Relaxed point defects in Be2GeSiN4 (I-4)

Each is one defect in a periodic cell, named by the atoms that it adds and removes. Nearby atoms may have rearranged, and its site needn't be the most stable one. Unless it was free, the lattice is the bulk crystal's, which may come from another functional.

In in place of one Ge atom (Be24Ge11InN48Si12, charge +3, atomic moments summing to 1.5 μB), loosely relaxed in r2SCAN:
96
Lattice="-6.1724 -6.1724 -4.1331 6.1724 -6.1724 -4.1331 4.115 -4.115 8.2662" pbc="T T T"
Be -0.119 -10.273 -6.33
N 0.511 -11.809 -5.695
N -1.087 -9.312 -5.223
N 2.998 -9.31 -5.155
Be -2.061 -10.268 -4.134
Ge -0.028 -8.229 -4.133
Ge 4.156 -8.221 -4.13
Be -2.059 -6.193 -4.139
Be 2.041 -6.198 -4.103
Be 2.245 -10.042 -3.861
In 0.004 -12.307 -3.738
N 5.124 -5.126 -3.261
N 1.058 -5.231 -3.058
N 3.056 -11.22 -3.028
N 1.03 -9.31 -3.029
N 5.202 -9.3 -3.036
N -1.076 -7.154 -3.042
N 3.109 -7.157 -3.012
N -3.1 -5.215 -3.03
N -1.249 -11.073 -2.833
Be 6.312 -8.251 -2.194
Si -4.118 -6.331 -2.207
Si 4.129 -6.029 -2.194
Si -0.006 -6.181 -2.056
Be 2.046 -4.137 -2.114
Be 2.121 -12.318 -1.998
Si 4.164 -10.269 -2.025
Be -2.068 -8.215 -2.044
Be 2.087 -8.177 -2.006
Be -2.072 -4.142 -2.049
Si -0.039 -10.185 -1.949
N 5.67 -6.734 -1.548
N 3.185 -13.297 -1.079
N 0.959 -11.319 -1.068
N 5.111 -11.346 -1.062
N 0.984 -7.226 -1.063
N -0.984 -5.117 -1.073
N 3.192 -5.121 -1.07
N 0.975 -3.183 -1.136
N 3.181 -9.197 -1.033
N -1.006 -9.146 -0.987
N -3.199 -7.215 -1.047
Ge 2.003 -14.331 -0.109
Ge 2.121 -2.149 -0.138
Be 4.137 -12.331 0.01
Ge 2.045 -10.289 0.025
Ge 6.196 -10.296 0.007
Be -0.002 -8.184 0.043
Ge -2.073 -6.151 -0.002
Ge 2.075 -6.17 -0.003
Be 0.017 -4.136 -0.013
Be 3.926 -8.438 0.259
N 1.065 -1.074 0.864
N 0.991 -13.308 1.05
N 5.106 -13.35 1.107
N 3.141 -11.373 1.063
N 7.212 -11.39 1.102
N -3.123 -9.213 1.124
N 1 -9.186 1.083
N 5.127 -9.193 1.072
N 3.128 -7.252 1.103
N -1.009 -7.221 1.078
N 1.018 -5.088 1.073
N 3.117 -3.13 1.094
N 7.402 -7.416 1.285
Si 2.075 -12.353 2.029
Si 6.152 -12.359 2.091
Be 0.005 -10.29 2.054
Be 4.095 -10.318 2.104
Be 8.22 -10.316 2.081
Si 6.163 -8.3 2.147
Si -2.043 -8.209 2.063
Si 2.034 -8.229 2.104
Be 0.009 -6.165 2.07
Si 2.058 -4.12 2.077
Be 4.047 -6.148 2.175
N 1.125 -11.294 3.012
N -1.068 -9.283 3.024
N 5.188 -11.297 3.078
N 7.118 -9.362 3.089
N 3.021 -9.3 3.064
N 1.071 -7.167 3.074
N 5.192 -7.182 3.072
N 2.982 -5.163 3.121
N 1.092 -3.039 3.062
Be -2.045 -10.297 4.012
Ge -0.014 -8.237 4.134
Be 6.152 -6.166 4.149
Ge 4.099 -8.251 4.152
Be 2.032 -6.186 4.167
Ge 4.098 -4.111 4.172
Be 2.066 -2.08 4.152
N 3.026 -7.173 5.215
N 5.168 -5.209 5.211
Si 4.111 -6.209 6.174
N 3.141 -5.141 7.155

In in place of one Ge atom (Be24Ge11InN48Si12, atomic moments summing to 0.8 μB), loosely relaxed in r2SCAN:
96
Lattice="-6.1724 -6.1724 -4.1331 6.1724 -6.1724 -4.1331 4.115 -4.115 8.2662" pbc="T T T"
Be 0.015 -10.265 -6.235
N 1.173 -11.162 -5.347
N -1.085 -9.293 -5.214
N 3.038 -9.286 -5.232
Be -2.067 -10.269 -4.11
Be 2.056 -10.28 -4.136
Ge -4.119 -8.224 -4.142
Ge -0.006 -8.236 -4.136
Ge 4.116 -8.233 -4.14
Be 2.045 -6.185 -4.133
N 3.041 -11.266 -3.062
N 1.049 -9.322 -3.055
N 5.167 -9.348 -3.09
N 3.028 -7.163 -3.078
N -5.175 -7.136 -3.067
N -1.059 -7.147 -3.059
N -3.021 -5.198 -3.093
N 1.059 -5.207 -3.055
N 5.176 -5.209 -3.062
N -1.168 -11.149 -2.946
Si 4.109 -10.298 -2.076
Be -2.064 -8.22 -2.058
Be 2.046 -8.236 -2.069
Be 6.159 -8.249 -2.099
Si -4.09 -6.16 -2.104
Si 0.001 -6.179 -2.067
Si 4.094 -6.184 -2.098
Be -2.046 -4.119 -2.081
Be 2.064 -4.119 -2.07
Be 2.061 -12.37 -2.041
Si -0.03 -10.259 -2.035
N 5 -7.36 -1.21
N 3.163 -13.348 -1.053
N 0.962 -11.343 -1.074
N 5.088 -11.34 -1.082
N 3.128 -9.242 -1.089
N -3.156 -7.221 -1.076
N 0.976 -7.231 -1.072
N -0.973 -5.12 -1.082
N 3.154 -5.12 -1.081
N 0.975 -3.122 -1.082
N -0.971 -9.185 -1.035
Be 4.121 -12.337 -0.005
Ge -2.048 -10.285 0.008
Ge 2.048 -10.293 0.005
Ge 6.173 -10.282 -0.003
Be 0 -8.215 0.018
Be 4.112 -8.242 -0.007
Be 8.238 -8.245 0.025
Ge -2.062 -6.174 -0.001
Ge 2.067 -6.171 -0.001
In 6.172 -6.171 0.016
Be 0.004 -4.127 -0.013
N 5.123 -13.289 1.044
N 1.001 -13.32 1.073
N 3.118 -11.373 1.074
N 7.235 -11.367 1.077
N -3.098 -9.219 1.094
N 1.004 -9.195 1.082
N 5.119 -9.203 1.08
N 3.131 -7.255 1.073
N -0.999 -7.247 1.086
N 1.005 -5.084 1.073
N 3.098 -3.119 1.082
N 7.338 -7.369 1.189
Si 2.059 -12.349 2.062
Si 6.17 -12.336 2.057
Be 0.008 -10.286 2.066
Be 4.115 -10.288 2.063
Be 8.234 -10.293 2.076
Si 6.196 -8.259 2.096
Si -2.05 -8.23 2.074
Si 2.07 -8.225 2.063
Be 0.004 -6.165 2.064
Be 4.11 -6.148 2.091
Si 2.056 -4.107 2.07
N 3.04 -9.289 3.05
N 1.097 -7.162 3.05
N 1.091 -11.287 3.05
N 5.193 -11.292 3.054
N -1.075 -9.29 3.058
N 7.144 -9.332 3.095
N 5.21 -7.177 3.06
N 3.012 -5.163 3.081
N 1.082 -3.05 3.057
Be -2.053 -10.285 4.132
Be 2.072 -10.29 4.115
Ge 0.013 -8.223 4.121
Ge 4.121 -8.232 4.132
Ge 8.232 -8.238 4.134
Be 2.058 -6.166 4.138
Be 6.175 -6.177 4.133
N 3.06 -7.143 5.206
N 5.184 -5.206 5.21
Si 4.123 -6.176 6.195
N 3.151 -5.119 7.189

In in place of one Ge atom (Be24Ge11InN48Si12, charge +2, atomic moments summing to 2.3 μB), loosely relaxed in r2SCAN:
96
Lattice="-6.1724 -6.1724 -4.1331 6.1724 -6.1724 -4.1331 4.115 -4.115 8.2662" pbc="T T T"
Be -0.013 -10.277 -6.23
N 1.187 -11.165 -5.331
N -1.083 -9.298 -5.216
N 3.043 -9.29 -5.236
Ge -4.114 -8.224 -4.15
Be 2.07 -10.271 -4.124
Ge -0.008 -8.227 -4.139
Ge 4.116 -8.23 -4.147
Be 2.031 -6.186 -4.135
N 3.046 -11.262 -3.06
N 1.047 -9.326 -3.066
N 5.165 -9.334 -3.079
N 3.023 -7.165 -3.086
N -5.169 -7.139 -3.06
N -1.06 -7.148 -3.059
N -3.016 -5.192 -3.094
N 1.063 -5.206 -3.059
N 5.174 -5.216 -3.057
N -1.186 -11.155 -2.933
Si 4.112 -10.294 -2.067
Be -2.059 -8.216 -2.061
Be 2.041 -8.231 -2.069
Be 6.184 -8.24 -2.096
Si -4.067 -6.167 -2.116
Si 0.002 -6.176 -2.07
Si 4.069 -6.179 -2.11
Be -2.04 -4.117 -2.08
Be 2.056 -4.116 -2.072
Be 2.067 -12.333 -2.035
Si -0.001 -10.239 -2.018
N 4.986 -7.356 -1.195
N 3.156 -13.351 -1.056
N 0.964 -11.342 -1.073
N 5.088 -11.343 -1.078
N 3.124 -9.236 -1.09
N -3.151 -7.22 -1.071
N 0.973 -7.234 -1.076
N -0.972 -5.114 -1.081
N 3.151 -5.123 -1.076
N 0.978 -3.122 -1.079
N -0.984 -9.192 -1.044
Be 4.11 -12.329 -0.002
Ge -2.05 -10.286 0.017
Ge 2.052 -10.288 0.017
Ge 6.175 -10.291 -0.001
Be -4.097 -8.241 -0.007
Be 0.007 -8.21 0.018
Be 4.097 -8.247 0.015
Ge -2.05 -6.167 0.001
Ge 2.055 -6.176 -0.001
In 6.176 -6.176 -0.008
Be 0.011 -4.121 -0.011
Be 4.097 -4.101 -0.02
N 0.997 -13.32 1.074
N 5.125 -13.308 1.051
N 3.121 -11.377 1.072
N 7.24 -11.37 1.071
N -3.111 -9.213 1.1
N 0.997 -9.195 1.08
N 5.12 -9.197 1.071
N 3.126 -7.254 1.074
N -0.997 -7.249 1.081
N 1.002 -5.082 1.073
N 3.113 -3.125 1.087
N 7.349 -7.357 1.195
Si 2.057 -12.348 2.06
Si 6.173 -12.336 2.058
Be 0.005 -10.285 2.066
Be 4.111 -10.291 2.064
Be 8.235 -10.296 2.077
Si 6.171 -8.273 2.112
Si -2.044 -8.226 2.072
Si 2.064 -8.231 2.065
Be 0.009 -6.165 2.066
Be 4.101 -6.192 2.098
Si 2.053 -4.113 2.063
N 5.195 -11.291 3.048
N 3.041 -9.29 3.047
N 1.096 -7.159 3.047
N 1.094 -11.287 3.051
N -1.079 -9.293 3.059
N 7.155 -9.326 3.085
N 5.208 -7.175 3.061
N 3.023 -5.16 3.073
N 1.084 -3.048 3.06
Be -2.055 -10.284 4.128
Be 2.075 -10.296 4.111
Ge 0.019 -8.227 4.114
Ge 4.114 -8.238 4.137
Ge 8.227 -8.236 4.143
Be 2.06 -6.182 4.14
Be 6.173 -6.178 4.142
N 3.061 -7.14 5.203
N 5.184 -5.201 5.212
Si 4.122 -6.178 6.196
N 3.152 -5.117 7.19

Fe in place of one Ge atom (Be24FeGe11N48Si12, charge -2, atomic moments summing to 3.6 μB), loosely relaxed in r2SCAN:
96
Lattice="-6.1724 -6.1724 -4.1331 6.1724 -6.1724 -4.1331 4.115 -4.115 8.2662" pbc="T T T"
Be 0.004 -12.343 -8.257
Be 0.021 -10.312 -6.187
N 1.137 -11.209 -5.291
N -1.09 -9.292 -5.213
N 3.045 -9.275 -5.223
Be 2.025 -10.313 -4.165
Be 2.037 -14.369 -4.105
Ge 0.001 -8.251 -4.134
Ge -4.117 -8.221 -4.126
Ge 4.112 -8.226 -4.128
Be 2.054 -6.182 -4.136
N 3.051 -11.26 -3.06
N 1.056 -9.323 -3.054
N 5.172 -9.34 -3.083
N -5.173 -7.136 -3.064
N -1.053 -7.148 -3.062
N 3.029 -7.146 -3.077
N -3.026 -5.21 -3.083
N 1.054 -5.203 -3.057
N 5.173 -5.208 -3.063
Be 2.034 -12.369 -2.084
Si -0.033 -10.308 -2.083
Si 4.109 -10.288 -2.078
Be -2.06 -8.224 -2.057
Be 2.052 -8.239 -2.077
Be 6.151 -8.206 -2.055
Si 0.001 -6.178 -2.068
Si 4.133 -6.205 -2.056
Si -4.134 -6.142 -2.05
Be -2.057 -4.118 -2.073
Be 2.068 -4.123 -2.066
N 5.033 -7.312 -1.159
N 3.167 -13.347 -1.053
N 0.962 -11.349 -1.071
N 5.092 -11.335 -1.08
N -0.963 -9.202 -1.051
N 3.128 -9.245 -1.085
N -3.143 -7.229 -1.081
N 0.975 -7.229 -1.073
N -0.971 -5.121 -1.08
N 3.144 -5.114 -1.086
N 0.977 -3.117 -1.08
Be 4.123 -12.341 -0.004
Ge -2.051 -10.28 -0.004
Ge 2.048 -10.294 -0.01
Ge 6.175 -10.268 0.001
Be 0 -8.224 0.005
Be 4.144 -8.211 -0.031
Ge -2.072 -6.173 0
Ge 2.075 -6.17 -0.003
Fe 6.164 -6.181 -0.003
Be 0 -4.12 -0.006
Be 4.136 -4.144 0.025
N 1 -13.321 1.072
N 5.123 -13.292 1.053
N 3.115 -11.372 1.074
N 7.234 -11.365 1.076
N -3.098 -9.212 1.089
N 1.001 -9.201 1.08
N 5.114 -9.2 1.081
N 3.119 -7.261 1.073
N -0.998 -7.249 1.083
N 1.006 -5.085 1.074
N 3.105 -3.129 1.081
N 7.309 -7.309 1.155
N 5.035 -5.034 1.153
Be 4.139 -6.148 2.05
Si 2.062 -12.354 2.063
Si 6.176 -12.344 2.062
Be 0.005 -10.288 2.066
Be 4.124 -10.284 2.057
Be 8.231 -10.282 2.073
Si -2.054 -8.229 2.074
Si 2.066 -8.226 2.061
Si 6.205 -8.211 2.05
Be 0.003 -6.165 2.067
Si 2.057 -4.105 2.074
N 1.089 -11.29 3.05
N 5.192 -11.294 3.051
N -1.073 -9.29 3.058
N 3.036 -9.289 3.05
N 7.137 -9.314 3.078
N 1.091 -7.17 3.054
N 5.204 -7.173 3.06
N 3.009 -5.166 3.079
N 1.086 -3.049 3.057
Be 2.065 -10.29 4.126
Ge 0.01 -8.232 4.141
Ge 4.125 -8.227 4.125
Ge 8.233 -8.244 4.129
Be 2.057 -6.163 4.135
Be 6.175 -6.177 4.123
N 3.061 -7.143 5.205
N 5.179 -5.204 5.208
Si 4.119 -6.172 6.198
N 3.152 -5.116 7.192

Fe in place of one Ge atom (Be24FeGe11N48Si12, atomic moments summing to 3.7 μB), loosely relaxed in r2SCAN:
96
Lattice="-6.1724 -6.1724 -4.1331 6.1724 -6.1724 -4.1331 4.115 -4.115 8.2662" pbc="T T T"
Be -0.016 -10.271 -6.218
N 1.047 -11.258 -5.25
N -1.085 -9.281 -5.215
N 3.02 -9.295 -5.212
Fe 0.001 -12.344 -4.136
Be -2.033 -10.29 -4.145
Be 2.033 -10.284 -4.12
Ge -4.107 -8.236 -4.14
Ge -0.001 -8.23 -4.13
Ge 4.115 -8.237 -4.136
Be -2.06 -6.175 -4.131
Be 2.059 -6.177 -4.126
N 3.041 -11.258 -3.06
N 5.177 -9.331 -3.072
N -5.177 -7.155 -3.074
N -1.061 -7.143 -3.054
N 3.069 -7.148 -3.052
N -3.067 -5.2 -3.057
N 1.063 -5.206 -3.052
N 5.181 -5.194 -3.074
N -1.032 -11.231 -3.029
N 1.067 -9.302 -3.049
Be 2.038 -12.328 -2.065
Si 0.01 -10.271 -2.053
Si 4.115 -10.289 -2.075
Be -2.058 -8.227 -2.064
Be 2.066 -8.222 -2.063
Be 6.191 -8.248 -2.086
Si -4.139 -6.177 -2.075
Si 0.002 -6.176 -2.063
Si 4.144 -6.17 -2.075
Be -2.064 -4.12 -2.067
Be 2.066 -4.121 -2.067
N 3.135 -13.339 -1.084
N 0.977 -11.335 -1.064
N 5.086 -11.346 -1.084
N -0.969 -9.211 -1.062
N 3.155 -9.222 -1.078
N 5.131 -7.26 -1.115
N -3.161 -7.227 -1.076
N 0.979 -7.229 -1.073
N -0.976 -5.117 -1.079
N 3.167 -5.12 -1.077
N 0.977 -3.122 -1.082
Be 0.002 -12.343 0.003
Be 4.112 -12.338 -0.009
Ge -2.057 -10.283 0
Ge 2.068 -10.277 0.006
Ge 6.174 -10.291 -0.003
Be 0.003 -8.22 0.007
Be 4.143 -8.233 0.013
Be 8.209 -8.23 -0.013
Ge -2.068 -6.17 -0.003
Ge 2.074 -6.175 -0.002
Be 0.005 -4.124 -0.008
N 0.999 -13.317 1.075
N 5.109 -13.305 1.062
N 3.12 -11.371 1.075
N 7.233 -11.376 1.074
N -3.123 -9.199 1.076
N 1.004 -9.194 1.078
N 5.11 -9.216 1.081
N -1.004 -7.253 1.074
N 3.134 -7.26 1.076
N 7.207 -7.287 1.101
N 1.007 -5.092 1.069
N 3.125 -3.147 1.075
Si 2.058 -12.341 2.061
Si 6.169 -12.345 2.062
Be 0.001 -10.283 2.064
Be 4.117 -10.293 2.07
Be 8.226 -10.289 2.066
Si -2.062 -8.226 2.063
Si 2.066 -8.227 2.069
Si 6.163 -8.245 2.078
Be 0.001 -6.172 2.061
Be 4.139 -6.186 2.072
Si 2.067 -4.124 2.062
N 1.09 -3.068 3.048
N 1.087 -11.284 3.053
N 5.202 -11.289 3.061
N -1.087 -9.286 3.05
N 3.031 -9.29 3.062
N 7.141 -9.304 3.068
N 1.089 -7.168 3.054
N 5.201 -7.178 3.069
N 3.04 -5.178 3.055
Ge -0.003 -8.225 4.128
Ge 4.114 -8.234 4.143
Ge 8.226 -8.229 4.126
Be 2.06 -6.176 4.133
N 3.053 -7.147 5.213
N 5.174 -5.198 5.209
Si 4.117 -6.175 6.198
N 3.141 -5.118 7.186
Be 4.115 -4.116 8.254

Fe in place of one Ge atom (Be24FeGe11N48Si12, charge +2, atomic moments summing to 1.9 μB), loosely relaxed in r2SCAN:
96
Lattice="-6.1724 -6.1724 -4.1331 6.1724 -6.1724 -4.1331 4.115 -4.115 8.2662" pbc="T T T"
Be -0.062 -10.251 -6.229
N 1.045 -11.352 -5.158
N -1.086 -9.282 -5.212
N 3.019 -9.302 -5.197
Fe 0.005 -12.345 -4.137
Be 2.09 -10.253 -4.069
Ge 0.001 -8.217 -4.132
Ge 4.123 -8.228 -4.134
Be -2.06 -6.181 -4.131
N -0.982 -11.31 -3.11
N 3.069 -11.248 -3.054
N 1.074 -9.305 -3.061
N -5.174 -7.162 -3.065
N -1.062 -7.144 -3.056
N 1.063 -5.202 -3.06
N 5.178 -5.182 -3.07
N 5.186 -9.296 -3.042
N 3.08 -7.138 -3.043
N -3.079 -5.199 -3.037
Si 0.059 -10.273 -2.051
Si 4.134 -10.278 -2.057
Be 6.242 -8.264 -2.096
Be -2.038 -8.243 -2.083
Be 2.071 -8.208 -2.055
Si -4.098 -6.227 -2.085
Si 0.001 -6.172 -2.067
Si 4.105 -6.116 -2.086
Be -2.061 -4.119 -2.058
Be 2.042 -4.107 -2.078
Be 2.098 -12.275 -2.042
N 3.129 -13.334 -1.102
N 5.09 -11.351 -1.074
N 0.996 -11.345 -1.071
N -0.971 -9.254 -1.1
N 3.162 -9.208 -1.07
N -3.131 -7.243 -1.073
N 0.975 -7.235 -1.08
N -0.97 -5.11 -1.077
N 3.139 -5.107 -1.071
N 0.968 -3.118 -1.082
N 5.137 -7.163 -1.028
Be -4.079 -8.261 -0.068
Be 4.088 -4.089 -0.068
Ge 2.049 -14.382 -0.015
Be -0.003 -12.34 0.01
Be 4.112 -12.338 -0.002
Ge 2.072 -10.272 0.016
Ge 6.181 -10.303 0
Be 0.008 -8.231 -0.002
Ge -2.042 -6.17 0
Ge 2.048 -6.178 0
Be 0.009 -4.116 -0.006
Ge 2.066 -2.071 -0.019
Be 4.093 -8.256 0.064
N 7.168 -7.211 1.021
N 0.994 -13.312 1.074
N 5.105 -13.332 1.092
N 3.123 -11.373 1.076
N 7.233 -11.382 1.077
N -3.13 -9.194 1.061
N 0.993 -9.202 1.075
N 5.11 -9.208 1.067
N -0.995 -7.265 1.067
N 3.111 -7.265 1.081
N 0.996 -5.092 1.072
N 3.135 -3.161 1.065
Si 2.052 -12.334 2.059
Si 6.171 -12.349 2.071
Be -0.008 -10.287 2.064
Be 4.11 -10.298 2.079
Be 8.228 -10.29 2.056
Si -2.057 -8.23 2.054
Si 2.044 -8.237 2.078
Si 6.121 -8.241 2.08
Be 0.001 -6.18 2.066
Be 4.083 -6.241 2.095
Si 2.068 -4.135 2.052
N 7.146 -9.268 3.033
N 3.048 -5.188 3.038
N 1.098 -3.07 3.049
N 1.084 -11.282 3.056
N 5.208 -11.283 3.061
N -1.096 -9.289 3.053
N 3.024 -9.294 3.062
N 1.078 -7.174 3.063
N 5.189 -7.168 3.063
Be 6.165 -10.278 4.132
Ge -0.012 -8.234 4.131
Ge 4.1 -8.237 4.148
Be 2.053 -6.189 4.136
Ge 4.115 -4.125 4.129
N 3.046 -7.147 5.214
N 5.171 -5.199 5.209
Si 4.108 -6.172 6.197
N 3.136 -5.109 7.186
Be 4.112 -4.115 8.249

Fe in place of one Ge atom (Be24FeGe11N48Si12, charge -4, atomic moments summing to 2.7 μB), loosely relaxed in r2SCAN:
96
Lattice="-6.1724 -6.1724 -4.1331 6.1724 -6.1724 -4.1331 4.115 -4.115 8.2662" pbc="T T T"
Be 0.002 -12.34 -8.259
Be 0.01 -10.33 -6.16
N 1.154 -11.17 -5.286
N -1.094 -9.284 -5.212
N 3.055 -9.267 -5.219
Be 2.017 -10.318 -4.155
Be 2.033 -14.354 -4.115
Ge 0.005 -8.251 -4.133
Ge -4.124 -8.215 -4.123
Ge 4.115 -8.215 -4.115
Be -2.056 -6.176 -4.132
N 3.06 -11.257 -3.059
N 1.066 -9.308 -3.051
N 5.179 -9.344 -3.088
N -1.057 -7.151 -3.062
N -5.183 -7.134 -3.067
N 3.04 -7.125 -3.067
N -3.034 -5.22 -3.071
N 1.054 -5.206 -3.059
N 5.179 -5.202 -3.074
N 1.181 -13.49 -2.985
Be 2.026 -12.359 -2.107
Si -0.023 -10.336 -2.117
Si 4.114 -10.283 -2.078
Be -2.055 -8.229 -2.058
Be 2.059 -8.229 -2.079
Si 0.001 -6.182 -2.07
Be -2.064 -4.123 -2.067
Be 2.065 -4.128 -2.067
Be 6.164 -8.2 -2.031
Si -4.166 -6.151 -2.013
Si 4.176 -6.19 -2.015
N 5.018 -7.366 -1.166
N 3.173 -13.341 -1.051
N 0.96 -11.358 -1.068
N 5.094 -11.335 -1.079
N -0.95 -9.209 -1.061
N 3.122 -9.247 -1.084
N -3.127 -7.236 -1.083
N 0.973 -7.234 -1.073
N -0.969 -5.119 -1.084
N 3.126 -5.107 -1.087
N 0.974 -3.118 -1.08
Be 4.127 -12.34 -0.003
Ge -2.042 -10.283 -0.014
Ge 2.043 -10.3 -0.014
Ge 6.178 -10.267 0.003
Be 0 -8.231 0
Be 4.154 -8.215 -0.024
Ge -2.071 -6.173 0
Ge 2.073 -6.171 -0.004
Fe 6.134 -6.182 -0.012
Be 4.14 -4.156 0.014
Be -0.002 -4.122 -0.008
N 1 -13.324 1.072
N 5.124 -13.288 1.054
N 3.116 -11.371 1.074
N 7.24 -11.363 1.078
N -3.09 -9.22 1.087
N 0.997 -9.206 1.081
N 5.105 -9.218 1.084
N -0.993 -7.252 1.083
N 3.11 -7.268 1.073
N 1.002 -5.088 1.076
N 3.1 -3.124 1.079
N 4.996 -5.015 1.156
Si 6.193 -8.168 2.005
Be 4.152 -6.16 2.028
Si 2.061 -12.353 2.063
Si 6.18 -12.343 2.065
Be 0.003 -10.29 2.068
Be 4.128 -10.288 2.058
Be 8.228 -10.274 2.07
Si -2.056 -8.228 2.074
Si 2.061 -8.228 2.061
Be 0.003 -6.167 2.07
Si 2.062 -4.11 2.072
N 1.086 -11.288 3.049
N 5.194 -11.291 3.052
N -1.07 -9.29 3.058
N 3.032 -9.29 3.054
N 7.12 -9.298 3.063
N 1.088 -7.172 3.059
N 5.2 -7.165 3.065
N 3.01 -5.173 3.08
N 1.093 -3.055 3.055
Be 6.176 -10.289 4.128
Ge 4.128 -8.225 4.124
Ge 8.23 -8.247 4.117
Be 2.056 -6.162 4.137
Be 6.174 -6.179 4.125
Ge 0.009 -8.238 4.154
N 3.056 -7.146 5.207
N 5.181 -5.207 5.209
Si 4.115 -6.171 6.199
N 3.151 -5.11 7.191

Fe in place of one Ge atom (Be24FeGe11N48Si12, charge -3, atomic moments summing to 3 μB), loosely relaxed in r2SCAN:
96
Lattice="-6.1724 -6.1724 -4.1331 6.1724 -6.1724 -4.1331 4.115 -4.115 8.2662" pbc="T T T"
Be 0.001 -12.339 -8.252
Be 0.028 -10.331 -6.17
N 1.152 -11.196 -5.279
N -1.093 -9.289 -5.212
N 3.053 -9.269 -5.216
Be 2.01 -10.334 -4.153
Be 2.051 -14.359 -4.105
Ge 0.006 -8.253 -4.132
Ge -4.126 -8.214 -4.125
Ge 4.112 -8.216 -4.119
N 3.068 -11.257 -3.057
N 1.059 -9.314 -3.052
N 5.176 -9.34 -3.084
N -5.177 -7.13 -3.064
N -1.055 -7.15 -3.065
N 3.022 -7.132 -3.078
N -3.024 -5.219 -3.077
N 1.051 -5.203 -3.059
N 5.17 -5.205 -3.066
N 1.199 -13.492 -2.981
Be 2.031 -12.364 -2.106
Si -0.03 -10.349 -2.124
Si 4.114 -10.284 -2.075
Be -2.053 -8.231 -2.058
Be 2.052 -8.236 -2.08
Si 0.001 -6.181 -2.07
Be -2.062 -4.121 -2.07
Be 2.066 -4.124 -2.071
Be 6.15 -8.194 -2.045
Si 4.143 -6.204 -2.048
Si -4.148 -6.14 -2.026
N 5.015 -7.329 -1.166
N 0.959 -11.36 -1.07
N 5.097 -11.334 -1.077
N -0.943 -9.21 -1.062
N 3.123 -9.249 -1.081
N -3.125 -7.232 -1.089
N 0.974 -7.229 -1.071
N -0.968 -5.12 -1.082
N 3.132 -5.112 -1.095
N 0.973 -3.116 -1.082
N 3.181 -13.343 -1.047
Be 4.13 -12.341 0.002
Ge -2.039 -10.285 -0.018
Ge 2.041 -10.303 -0.014
Ge 6.179 -10.263 0.004
Be 0 -8.23 0
Be 4.148 -8.21 -0.027
Ge -2.069 -6.176 0.002
Ge 2.076 -6.168 -0.001
Fe 6.121 -6.204 0.022
Be -0.003 -4.12 -0.004
Be 4.124 -4.147 0.026
N 1.002 -13.325 1.069
N 5.127 -13.288 1.059
N 3.115 -11.373 1.075
N 7.234 -11.363 1.081
N -3.084 -9.225 1.086
N 1 -9.203 1.082
N 5.113 -9.202 1.082
N -0.992 -7.253 1.086
N 3.109 -7.267 1.072
N 1.005 -5.084 1.076
N 3.096 -3.118 1.077
N 4.976 -5.022 1.157
Si 6.211 -8.166 2.011
Be 4.142 -6.152 2.037
Si 2.061 -12.355 2.061
Si 6.18 -12.344 2.069
Be 0.004 -10.29 2.065
Be 4.127 -10.283 2.054
Be 8.23 -10.274 2.071
Si -2.056 -8.23 2.073
Si 2.062 -8.227 2.062
Be 0.004 -6.165 2.07
Si 2.062 -4.104 2.075
N 1.089 -11.289 3.049
N 5.188 -11.291 3.047
N -1.07 -9.289 3.059
N 3.036 -9.288 3.051
N 7.121 -9.306 3.066
N 1.088 -7.172 3.059
N 5.205 -7.168 3.063
N 3 -5.171 3.086
N 1.089 -3.048 3.054
Be 2.064 -10.289 4.13
Be 6.169 -10.292 4.122
Ge 4.125 -8.222 4.123
Ge 8.232 -8.245 4.114
Be 2.054 -6.16 4.142
Be 6.175 -6.179 4.123
Ge 0.01 -8.237 4.155
N 3.059 -7.143 5.209
N 5.183 -5.206 5.208
Si 4.117 -6.167 6.198
N 3.153 -5.11 7.193
